Relaxed structures: Fm-3m Pt(111) on Pcca BiGaO3(010)

8 cells of Pt(111) on 1 of BiGaO3(010), with [10-1] along [100]; the film is strained by +2.5% and −2.7% in the plane and +0.3% along its normal. The learned potential PET-MAD placed the film on the substrate, for up to three pairs of terminations. DFT then relaxed up to 6 Å on each side of the interface, with the rest of the substrate held and the rest of the film rigid, and the same atoms of each slab alone.

The interface (16 Bi, 16 Ga, 48 O and 48 Pt atoms), relaxed in r2SCAN+rVV10:
128
Lattice="5.4134 0 0 0 9.8779 0 0 0 48" pbc="T T F"
Bi 4.072 3.825 7.16
Bi 4.05 8.764 7.162
O 4.756 5.623 7.849
O 3.365 0.683 7.852
O 2.163 4.088 7.856
O 0.546 9.03 7.856
O 5.036 2.805 8.807
O 3.084 7.744 8.807
Ga 1.305 3.537 9.346
Ga 1.401 8.476 9.347
Ga 3.898 1.407 9.42
Ga 4.221 6.343 9.421
O 2.5 2.376 10.18
O 0.205 7.316 10.18
O 4.879 0.551 10.724
O 0.538 4.495 10.74
O 3.241 5.491 10.727
O 2.169 9.433 10.741
Bi 4.071 3.86 11.94
Bi 4.05 8.799 11.937
Bi 1.331 1.16 11.953
Bi 1.375 6.098 11.952
O 3.219 0.504 13.134
O 2.194 4.435 13.134
O 4.901 5.443 13.134
O 0.512 9.374 13.134
O 0 2.47 13.801
O 2.707 7.408 13.801
Ga 4.06 1.39 14.519
Ga 1.353 3.549 14.519
Ga 4.06 6.329 14.519
Ga 1.353 8.488 14.519
O 2.707 2.47 15.237
O 0 7.408 15.237
O 4.901 0.504 15.903
O 0.512 4.435 15.903
O 3.219 5.443 15.903
O 2.194 9.374 15.903
Bi 1.353 1.125 17.09
Bi 4.06 3.814 17.09
Bi 1.353 6.064 17.09
Bi 4.06 8.753 17.09
O 3.219 0.504 18.278
O 2.194 4.435 18.278
O 4.901 5.443 18.278
O 0.512 9.374 18.278
O 0 2.47 18.944
O 2.707 7.408 18.944
Ga 4.06 1.39 19.662
Ga 1.353 3.549 19.662
Ga 4.06 6.329 19.662
Ga 1.353 8.488 19.662
O 2.707 2.47 20.38
O 0 7.408 20.38
O 4.901 0.504 21.046
O 0.512 4.435 21.046
O 3.219 5.443 21.046
O 2.194 9.374 21.046
Bi 1.36 1.083 22.24
Bi 4.042 3.787 22.231
Bi 1.348 6.021 22.238
Bi 4.08 8.727 22.233
O 2.179 4.397 23.446
O 4.904 5.376 23.447
O 3.219 0.436 23.451
O 0.528 9.34 23.452
O 5.215 2.538 24.003
O 2.906 7.473 24.008
Ga 1.182 3.548 24.74
Ga 1.526 8.485 24.74
Ga 3.986 1.413 24.836
Ga 4.133 6.339 24.836
O 2.343 2.196 25.388
O 0.353 7.142 25.396
O 4.824 0.812 26.323
O 0.571 4.312 26.264
O 3.284 5.691 26.292
O 2.136 9.248 26.265
Bi 1.326 1.093 26.998
Bi 1.386 6.037 26.99
Pt 1.627 2.023 29.497
Pt 4.323 1.99 29.503
Pt 0.244 4.456 29.499
Pt 2.98 4.455 29.503
Pt 4.313 6.93 29.503
Pt 1.609 6.966 29.51
Pt 0.255 9.398 29.494
Pt 2.989 9.386 29.509
Pt 1.593 0.35 31.794
Pt 4.299 0.354 31.797
Pt 0.24 2.819 31.795
Pt 2.945 2.818 31.794
Pt 1.594 5.288 31.794
Pt 4.301 5.294 31.798
Pt 0.232 7.761 31.802
Pt 2.938 7.757 31.8
Pt 0.229 1.183 34.037
Pt 2.933 1.185 34.044
Pt 1.582 3.651 34.039
Pt 4.289 3.653 34.041
Pt 0.231 6.121 34.042
Pt 2.935 6.122 34.041
Pt 1.579 8.592 34.043
Pt 4.285 8.594 34.042
Pt 1.58 2.017 36.28
Pt 4.287 2.017 36.28
Pt 0.227 4.487 36.28
Pt 2.933 4.487 36.28
Pt 1.58 6.956 36.28
Pt 4.287 6.956 36.28
Pt 0.227 9.425 36.28
Pt 2.933 9.425 36.28
Pt 1.583 0.383 38.532
Pt 4.29 0.383 38.532
Pt 0.229 2.852 38.532
Pt 2.936 2.852 38.532
Pt 1.583 5.322 38.532
Pt 4.29 5.322 38.532
Pt 0.229 7.791 38.532
Pt 2.936 7.791 38.532
Pt 0.232 1.212 40.825
Pt 2.939 1.212 40.825
Pt 1.585 3.681 40.825
Pt 4.292 3.681 40.825
Pt 0.232 6.151 40.825
Pt 2.939 6.151 40.825
Pt 1.585 8.62 40.825
Pt 4.292 8.62 40.825

The slab of Pcca BiGaO3(010) alone (16 Bi, 16 Ga and 48 O atoms), relaxed in r2SCAN+rVV10:
80
Lattice="5.4134 0 0 0 9.8779 0 0 0 33.6" pbc="T T F"
Bi 4.072 3.825 6.869
Bi 4.05 8.764 6.872
O 3.365 0.683 7.562
O 2.163 4.088 7.566
O 4.756 5.623 7.559
O 0.546 9.03 7.566
O 5.036 2.805 8.517
O 3.084 7.744 8.517
Ga 3.898 1.407 9.13
Ga 1.305 3.537 9.055
Ga 4.221 6.343 9.13
Ga 1.401 8.476 9.056
O 2.5 2.376 9.89
O 0.205 7.316 9.889
O 4.879 0.551 10.433
O 0.538 4.495 10.45
O 3.241 5.491 10.436
O 2.169 9.433 10.45
Bi 4.071 3.86 11.649
Bi 4.05 8.799 11.646
Bi 1.331 1.16 11.663
Bi 1.375 6.098 11.662
O 3.219 0.504 12.844
O 2.194 4.435 12.844
O 4.901 5.443 12.844
O 0.512 9.374 12.844
O 0 2.47 13.511
O 2.707 7.408 13.511
Ga 4.06 1.39 14.228
Ga 1.353 3.549 14.228
Ga 4.06 6.329 14.228
Ga 1.353 8.488 14.228
O 2.707 2.47 14.946
O 0 7.408 14.946
O 4.901 0.504 15.613
O 0.512 4.435 15.613
O 3.219 5.443 15.613
O 2.194 9.374 15.613
Bi 1.353 1.125 16.8
Bi 4.06 3.814 16.8
Bi 1.353 6.064 16.8
Bi 4.06 8.753 16.8
O 3.219 0.504 17.987
O 2.194 4.435 17.987
O 4.901 5.443 17.987
O 0.512 9.374 17.987
O 0 2.47 18.654
O 2.707 7.408 18.654
Ga 4.06 1.39 19.371
Ga 1.353 3.549 19.371
Ga 4.06 6.329 19.371
Ga 1.353 8.488 19.371
O 2.707 2.47 20.089
O 0 7.408 20.089
O 4.901 0.504 20.756
O 0.512 4.435 20.756
O 3.219 5.443 20.756
O 2.194 9.374 20.756
Bi 4.038 3.783 21.934
Bi 4.082 8.722 21.935
Bi 1.362 1.076 21.951
Bi 1.344 6.015 21.951
O 3.228 0.429 23.162
O 2.179 4.396 23.172
O 4.891 5.368 23.162
O 0.527 9.336 23.173
O 5.211 2.551 23.707
O 2.907 7.489 23.707
Ga 4.009 1.4 24.538
Ga 1.183 3.538 24.459
Ga 4.109 6.339 24.538
Ga 1.522 8.478 24.46
O 2.332 2.146 25.083
O 0.373 7.085 25.082
O 4.867 0.863 26.034
O 0.662 4.261 26.032
O 3.251 5.802 26.034
O 2.042 9.201 26.033
Bi 1.365 1.123 26.715
Bi 1.339 6.061 26.715

The strained slab of Fm-3m Pt(111) alone (48 Pt atoms), relaxed in r2SCAN+rVV10:
48
Lattice="5.4134 0 0 0 9.8779 0 0 0 25.6" pbc="T T F"
Pt 1.594 1.916 7.168
Pt 4.3 1.915 7.169
Pt 0.24 4.386 7.168
Pt 2.947 4.385 7.168
Pt 1.594 6.855 7.168
Pt 4.3 6.854 7.168
Pt 0.24 9.325 7.169
Pt 2.947 9.323 7.168
Pt 1.591 0.31 9.444
Pt 4.298 0.309 9.445
Pt 0.239 2.779 9.444
Pt 2.945 2.779 9.444
Pt 1.592 5.248 9.444
Pt 4.298 5.248 9.444
Pt 0.238 7.717 9.444
Pt 2.945 7.718 9.444
Pt 0.237 1.163 11.688
Pt 2.944 1.163 11.688
Pt 1.59 3.633 11.688
Pt 4.297 3.632 11.688
Pt 0.237 6.102 11.688
Pt 2.944 6.102 11.688
Pt 1.59 8.572 11.688
Pt 4.297 8.571 11.688
Pt 1.591 2.006 13.927
Pt 4.297 2.006 13.927
Pt 0.237 4.476 13.927
Pt 2.944 4.476 13.927
Pt 1.591 6.945 13.927
Pt 4.297 6.945 13.927
Pt 0.237 9.415 13.927
Pt 2.944 9.415 13.927
Pt 1.593 0.372 16.18
Pt 4.3 0.372 16.18
Pt 0.24 2.841 16.18
Pt 2.947 2.841 16.18
Pt 1.593 5.311 16.18
Pt 4.3 5.311 16.18
Pt 0.24 7.78 16.18
Pt 2.947 7.78 16.18
Pt 0.243 1.201 18.473
Pt 2.949 1.201 18.473
Pt 1.596 3.67 18.473
Pt 4.303 3.67 18.473
Pt 0.243 6.14 18.473
Pt 2.949 6.14 18.473
Pt 1.596 8.609 18.473
Pt 4.303 8.609 18.473
